Relaxed structures: R-3m LaCuO2(01-12) on Pnma GeSe(100)

3 cells of LaCuO2(01-12) on 4 of GeSe(100), with [2-1-10] along [010]; the film is strained by +0.7% and −1.2% in the plane and +0.0% along its normal. The learned potential PET-MAD placed the film on the substrate, for up to three pairs of terminations. DFT then relaxed up to 6 Å on each side of the interface, with the rest of the substrate held and the rest of the film rigid, and the same atoms of each slab alone.

The interface (18 Cu, 40 Ge, 18 La, 36 O and 40 Se atoms), relaxed in r2SCAN+rVV10:
152
Lattice="3.7854 0 0 0 18.2844 0 0 0 57.6" pbc="T T F"
Ge 2.833 2.819 7.046
Ge 2.833 7.391 7.046
Ge 2.833 11.962 7.046
Ge 2.833 16.533 7.046
Se 0.943 4.536 7.258
Se 0.943 9.107 7.258
Se 0.943 13.678 7.258
Se 0.943 18.25 7.258
Se 2.837 2.262 9.519
Se 2.837 6.833 9.519
Se 2.837 11.404 9.519
Se 2.837 15.975 9.519
Ge 0.944 0.552 9.735
Ge 0.944 5.123 9.735
Ge 0.944 9.694 9.735
Ge 0.944 14.265 9.735
Ge 2.839 4.04 12.562
Ge 2.839 8.611 12.562
Ge 2.839 13.182 12.562
Ge 2.839 17.753 12.562
Se 0.946 2.337 12.83
Se 0.946 6.908 12.83
Se 0.946 11.479 12.83
Se 0.946 16.05 12.83
Se 2.839 0.052 15.059
Se 2.839 4.623 15.059
Se 2.839 9.194 15.059
Se 2.839 13.765 15.059
Ge 0.946 1.754 15.327
Ge 0.946 6.325 15.327
Ge 0.946 10.896 15.327
Ge 0.946 15.467 15.327
Ge 2.839 2.817 18.015
Ge 2.839 7.388 18.015
Ge 2.839 11.959 18.015
Ge 2.839 16.53 18.015
Se 0.946 4.519 18.283
Se 0.946 9.091 18.283
Se 0.946 13.662 18.283
Se 0.946 18.233 18.283
Se 2.839 2.234 20.511
Se 2.839 6.805 20.511
Se 2.839 11.376 20.511
Se 2.839 15.947 20.511
Ge 0.946 0.531 20.779
Ge 0.946 5.103 20.779
Ge 0.946 9.674 20.779
Ge 0.946 14.245 20.779
Ge 2.839 4.04 23.467
Ge 2.839 8.611 23.467
Ge 2.839 13.182 23.467
Ge 2.839 17.753 23.467
Se 0.946 2.337 23.735
Se 0.946 6.908 23.735
Se 0.946 11.479 23.735
Se 0.946 16.05 23.735
Se 2.839 0.052 25.963
Se 2.839 4.623 25.963
Se 2.839 9.194 25.963
Se 2.839 13.765 25.963
Ge 0.946 1.754 26.231
Ge 0.946 6.325 26.231
Ge 0.946 10.896 26.231
Ge 0.946 15.467 26.231
Ge 2.836 12.246 28.778
Se 0.943 13.876 28.988
Ge 2.835 2.917 29.116
Ge 2.836 7.47 29.084
Se 0.943 9.196 29.236
Ge 2.834 16.517 29.178
Se 0.942 4.628 29.421
Se 0.942 18.235 29.37
Se 2.835 11.597 31.463
Se 2.834 2.249 31.59
Se 2.835 7.008 31.638
Ge 0.942 9.92 31.631
Se 2.834 15.929 31.735
Ge 0.941 0.538 31.902
Ge 0.942 5.322 31.901
Ge 0.94 14.096 31.92
O 0.937 14.118 33.92
O 0.939 1.871 34.438
O 0.939 8.02 34.527
Cu 0.938 12.441 34.644
La 2.831 3.197 34.742
La 2.831 9.299 34.656
La 2.83 15.391 34.811
Cu 0.938 0.151 34.864
Cu 0.939 6.297 34.911
O 0.938 10.804 35.336
O 0.939 4.579 35.404
O 0.937 16.706 35.376
O 2.831 9.221 37.071
O 2.831 3.111 37.151
O 2.829 15.302 37.162
Cu 2.83 1.441 37.798
La 0.938 4.506 37.8
Cu 2.83 7.549 37.752
La 0.938 10.566 37.756
Cu 2.83 13.622 37.801
La 0.937 16.706 37.832
O 2.83 11.956 38.44
O 2.83 5.892 38.454
O 2.829 18.051 38.455
O 0.938 4.385 40.245
O 0.938 10.48 40.245
O 0.938 16.575 40.245
Cu 0.934 2.699 40.896
La 2.829 5.742 40.896
Cu 0.934 8.794 40.896
La 2.829 11.837 40.896
Cu 0.934 14.888 40.896
La 2.829 17.931 40.896
O 0.935 1.009 41.544
O 0.935 7.104 41.544
O 0.935 13.198 41.544
O 2.831 5.606 43.335
O 2.831 11.701 43.335
O 2.831 17.796 43.335
La 0.936 0.868 43.986
Cu 2.826 3.92 43.986
La 0.936 6.963 43.986
Cu 2.826 10.014 43.986
La 0.936 13.057 43.986
Cu 2.826 16.109 43.986
O 2.828 2.23 44.634
O 2.828 8.324 44.634
O 2.828 14.419 44.634
O 0.938 0.78 46.409
O 0.938 6.875 46.409
O 0.938 12.97 46.409
La 2.828 2.123 47.077
Cu 0.936 5.199 47.053
La 2.828 8.217 47.077
Cu 0.936 11.294 47.053
La 2.828 14.312 47.077
Cu 0.936 17.389 47.053
O 0.937 3.522 47.714
O 0.937 9.617 47.714
O 0.937 15.712 47.714
O 2.832 2.07 49.48
O 2.832 8.165 49.48
O 2.832 14.26 49.48
Cu 2.828 0.35 49.986
Cu 2.828 6.445 49.986
Cu 2.828 12.54 49.986
La 0.936 3.534 50.071
La 0.936 9.629 50.071
La 0.936 15.724 50.071
O 2.83 4.753 50.551
O 2.83 10.848 50.551
O 2.83 16.943 50.551

The strained slab of R-3m LaCuO2(01-12) alone (18 Cu, 18 La and 36 O atoms), relaxed in r2SCAN+rVV10:
72
Lattice="3.7854 0 0 0 18.2844 0 0 0 30.24" pbc="T T F"
O 0.933 1.916 6.964
O 0.934 8.011 6.963
O 0.933 14.105 6.965
Cu 0.933 0.231 7.537
La 2.825 3.135 7.487
Cu 0.934 6.326 7.537
La 2.826 9.229 7.487
Cu 0.934 12.42 7.537
La 2.826 15.324 7.487
O 0.933 4.609 8.044
O 0.934 10.703 8.044
O 0.933 16.798 8.043
O 2.826 3.146 9.842
O 2.826 9.241 9.842
O 2.826 15.336 9.842
Cu 2.826 1.475 10.493
La 0.932 4.554 10.475
Cu 2.826 7.57 10.492
La 0.932 10.649 10.475
Cu 2.826 13.665 10.493
La 0.932 16.744 10.475
O 2.825 5.902 11.137
O 2.825 11.996 11.137
O 2.825 18.091 11.137
O 0.933 4.432 12.925
O 0.933 10.527 12.925
O 0.933 16.621 12.925
Cu 0.928 2.745 13.577
La 2.824 5.788 13.576
Cu 0.928 8.84 13.577
La 2.824 11.883 13.576
Cu 0.928 14.935 13.577
La 2.824 17.978 13.576
O 0.93 1.055 14.224
O 0.93 7.15 14.224
O 0.93 13.245 14.224
O 2.825 5.653 16.016
O 2.825 11.747 16.016
O 2.825 17.842 16.016
La 0.931 0.914 16.667
Cu 2.821 3.966 16.667
La 0.931 7.009 16.667
Cu 2.821 10.061 16.667
La 0.931 13.104 16.667
Cu 2.821 16.156 16.667
O 2.823 2.276 17.314
O 2.823 8.371 17.314
O 2.823 14.466 17.314
O 0.932 0.827 19.09
O 0.932 6.922 19.09
O 0.932 13.017 19.09
Cu 0.931 5.246 19.734
Cu 0.931 11.34 19.734
Cu 0.931 17.435 19.734
La 2.822 2.169 19.758
La 2.822 8.264 19.758
La 2.822 14.359 19.758
O 0.932 3.569 20.395
O 0.932 9.663 20.395
O 0.932 15.758 20.395
O 2.826 2.116 22.161
O 2.826 8.211 22.161
O 2.826 14.306 22.161
Cu 2.823 0.397 22.666
Cu 2.823 6.492 22.666
Cu 2.823 12.586 22.666
La 0.93 3.581 22.752
La 0.93 9.676 22.752
La 0.93 15.771 22.752
O 2.824 4.8 23.231
O 2.824 10.895 23.231
O 2.824 16.989 23.231
